Relaxed crystal structures

K2MnCl5 (P4/mmm), relaxed in r2SCAN+U:
{"group": "P4/mmm", "cell": {"a": 6.828, "c": 4.986}, "sites": [["K", "2e", 0, 0.5, 0.5], ["Mn", "1a", 0, 0, 0], ["Cl", "1b", 0, 0, 0.5], ["Cl", "4j", 0.2407, 0.2407, 0]]}

Cs2MnCl5 (P4/mmm), relaxed in r2SCAN+U:
{"group": "P4/mmm", "cell": {"a": 7.204, "c": 5.227}, "sites": [["Cs", "2e", 0, 0.5, 0.5], ["Mn", "1a", 0, 0, 0], ["Cl", "1b", 0, 0, 0.5], ["Cl", "4j", 0.2282, 0.2282, 0]]}

Rb2MnCl5 (P4/mmm), relaxed in r2SCAN+U:
{"group": "P4/mmm", "cell": {"a": 6.962, "c": 5.092}, "sites": [["Rb", "2e", 0, 0.5, 0.5], ["Mn", "1a", 0, 0, 0], ["Cl", "1b", 0, 0, 0.5], ["Cl", "4j", 0.2365, 0.2365, 0]]}

RbKMnCl5 (Pmmm), relaxed in r2SCAN+U:
{"group": "Pmmm", "cell": {"a": 6.972, "b": 6.826, "c": 5.029}, "sites": [["K", "1g", 0, 0.5, 0.5], ["Rb", "1d", 0.5, 0, 0.5], ["Mn", "1a", 0, 0, 0], ["Cl", "1c", 0, 0, 0.5], ["Cl", "4y", 0.2352, 0.2414, 0]]}

RbKMnCl5 (P4/mmm), relaxed in r2SCAN+U:
{"group": "P4/mmm", "cell": {"a": 6.894, "c": 10.061}, "sites": [["K", "2f", 0, 0.5, 0], ["Rb", "2e", 0, 0.5, 0.5], ["Mn", "2g", 0, 0, 0.2481], ["Cl", "1a", 0, 0, 0], ["Cl", "1b", 0, 0, 0.5], ["Cl", "8r", 0.2385, 0.2385, 0.2465]]}

RbKMnCl5 (P4/nmm), relaxed in r2SCAN+U:
{"group": "P4/nmm", "origin": 1, "cell": {"a": 7.03, "c": 9.435}, "sites": [["Rb", "2a", 0, 0, 0], ["K", "2b", 0, 0, 0.5], ["Mn", "2c", 0, 0.5, 0.2529], ["Cl", "2c", 0, 0.5, 0.9999], ["Cl", "8j", 0.229, 0.729, 0.2877]]}

Cs2MnBrCl4 (P4/mmm), relaxed in r2SCAN+U:
{"group": "P4/mmm", "cell": {"a": 7.259, "c": 5.429}, "sites": [["Cs", "2e", 0, 0.5, 0.5], ["Mn", "1a", 0, 0, 0], ["Br", "1b", 0, 0, 0.5], ["Cl", "4j", 0.2264, 0.2264, 0]]}

MnRuCl6 (R-3), relaxed in r2SCAN+U:
{"group": "R-3", "cell": {"a": 6.085, "c": 16.584}, "sites": [["Ru", "3a", 0, 0, 0], ["Mn", "3b", 0, 0, 0.5], ["Cl", "18f", 0.317, 0.314, 0.0807]]}

Rb2MnCl5 (Cmc21), relaxed in r2SCAN+U:
{"group": "Cmc2_1", "cell": {"a": 10.152, "b": 13.701, "c": 7.198}, "sites": [["Rb", "8b", 0.2317, 0.1381, 0.75], ["Mn", "4a", 0, 0.1366, 0.2643], ["Cl", "4a", 0, 0.9912, 0.9768], ["Cl", "4a", 0, 0.264, 0.4977], ["Cl", "4a", 0, 0.248, 0.0237], ["Cl", "8b", 0.227, 0.1196, 0.2444]]}

Rb2MnCl5 (Cmcm), relaxed in r2SCAN+U:
{"group": "Cmcm", "cell": {"a": 10.395, "b": 9.453, "c": 9.981}, "sites": [["Rb", "8e", 0.2799, 0, 0], ["Mn", "4c", 0, 0.2539, 0.25], ["Cl", "4c", 0, 0.5081, 0.25], ["Cl", "8g", 0.2201, 0.2352, 0.25], ["Cl", "8f", 0, 0.206, 0.0236]]}
